Relaxed structures: P-3m1 Pd3P2S8(0001) on Fd-3m Ge(111)

1 cell of Pd3P2S8(0001) on 3 of Ge(111), with [2-1-10] along [1-21]; the film is strained by +1.0% and +1.0% in the plane and −0.5% along its normal. The learned potential PET-MAD placed the film on the substrate, for up to three pairs of terminations. DFT then relaxed up to 6 Å on each side of the interface, with the rest of the substrate held and the rest of the film rigid, and the same atoms of each slab alone.

The interface (42 Ge, 3 H, 6 P, 9 Pd and 24 S atoms), relaxed in r2SCAN+rVV10:
84
Lattice="0 6.9296 0 -6.0012 -3.4648 0 0 0 60.48" pbc="T T F"
H -5.991 1.156 6.836
H -1.99 1.156 6.836
H -3.99 4.621 6.836
Ge -5.992 1.157 8.378
Ge -1.992 1.157 8.378
Ge -3.992 4.622 8.378
Ge -5.993 -1.153 9.157
Ge -3.993 2.312 9.157
Ge -1.992 5.776 9.157
Ge -5.994 -1.154 11.602
Ge -3.993 2.311 11.602
Ge -1.993 5.775 11.602
Ge -3.994 0.001 12.424
Ge -5.994 3.465 12.424
Ge -1.993 3.465 12.424
Ge -4.001 0 14.873
Ge 0 0 14.873
Ge -2 3.465 14.873
Ge -4.001 -2.31 15.69
Ge -2 1.155 15.69
Ge 0 4.62 15.69
Ge -4.001 -2.31 18.14
Ge -2 1.155 18.14
Ge 0 4.62 18.14
Ge -2 -1.155 18.957
Ge -4.001 2.31 18.957
Ge 0 2.31 18.957
Ge -2 -1.155 21.407
Ge -4.001 2.31 21.407
Ge 0 2.31 21.407
Ge -4.001 0 22.223
Ge 0 0 22.223
Ge -2 3.465 22.223
Ge -4 0 24.678
Ge -0.017 0.009 24.676
Ge -1.99 3.465 24.678
Ge -5.992 1.157 25.493
Ge -2.004 1.169 25.527
Ge -4.01 4.613 25.46
Ge -4.017 4.499 27.918
Ge -5.837 1.254 27.968
Ge -2.123 1.323 28.025
Ge -1.98 -1.095 28.429
Ge -5.976 -1.111 28.518
Ge -4.019 2.374 29.261
S -2.486 5.133 30.683
P -2.059 5.636 32.554
S -0.159 5.707 33.429
S -2.923 0.378 33.464
S -2.938 4.089 33.634
Pd -0.991 0.516 34.837
Pd -4.017 -1.195 34.906
Pd -0.965 3.973 34.894
S -5.096 -2.804 36.219
S -1.817 2.233 36.212
S -5.072 0.386 36.272
P -5.998 -1.219 37.299
S -1.999 5.718 37.824
S -6 -1.218 39.205
P -1.998 5.714 39.73
S -2.914 0.372 40.781
S -2.919 4.127 40.778
S -0.164 5.71 40.778
Pd -3.999 -1.218 42.127
Pd -0.999 0.515 42.126
Pd -0.998 3.98 42.125
S -5.088 -2.81 43.473
S -5.08 0.367 43.473
S -1.83 2.253 43.473
P -5.998 -1.219 44.524
S -1.999 5.718 45.049
S -6 -1.218 46.43
P -1.998 5.714 46.955
S -2.916 0.373 48.011
S -2.917 4.125 48.011
S -0.165 5.712 48.013
Pd -3.997 -1.214 49.348
Pd -1 0.514 49.35
Pd -1.003 3.983 49.35
S -5.082 -2.802 50.689
S -5.085 0.371 50.69
S -1.833 2.248 50.688
P 0 2.251 51.756
S -0.009 2.248 53.653

The strained slab of P-3m1 Pd3P2S8(0001) alone (6 P, 9 Pd and 24 S atoms), relaxed in r2SCAN+rVV10:
39
Lattice="0 6.9296 0 -6.0012 -3.4648 0 0 0 38.4" pbc="T T F"
S -1.998 5.721 7.66
P -1.995 5.72 9.551
S -2.909 0.374 10.632
S -2.908 4.135 10.631
S -0.165 5.719 10.629
Pd -3.989 -1.211 11.979
Pd -0.996 0.518 11.977
Pd -0.995 3.991 11.978
S -5.076 -2.802 13.32
S -5.076 0.379 13.322
S -1.829 2.255 13.32
P -5.993 -1.213 14.374
S -1.994 5.724 14.9
S -5.995 -1.212 16.28
P -1.994 5.72 16.805
S -2.91 0.379 17.856
S -2.915 4.133 17.853
S -0.16 5.716 17.854
Pd -3.995 -1.212 19.202
Pd -0.995 0.521 19.201
Pd -0.993 3.986 19.201
S -5.083 -2.804 20.548
S -5.075 0.373 20.549
S -1.825 2.259 20.549
P -5.993 -1.213 21.599
S -1.994 5.724 22.125
S -5.995 -1.212 23.505
P -1.994 5.72 24.03
S -2.911 0.379 25.087
S -2.913 4.131 25.087
S -0.16 5.718 25.089
Pd -3.992 -1.208 26.424
Pd -0.995 0.52 26.425
Pd -0.999 3.989 26.426
S -5.078 -2.796 27.765
S -5.08 0.377 27.766
S -1.828 2.254 27.764
P -5.997 -1.208 28.831
S -0.004 2.254 30.728
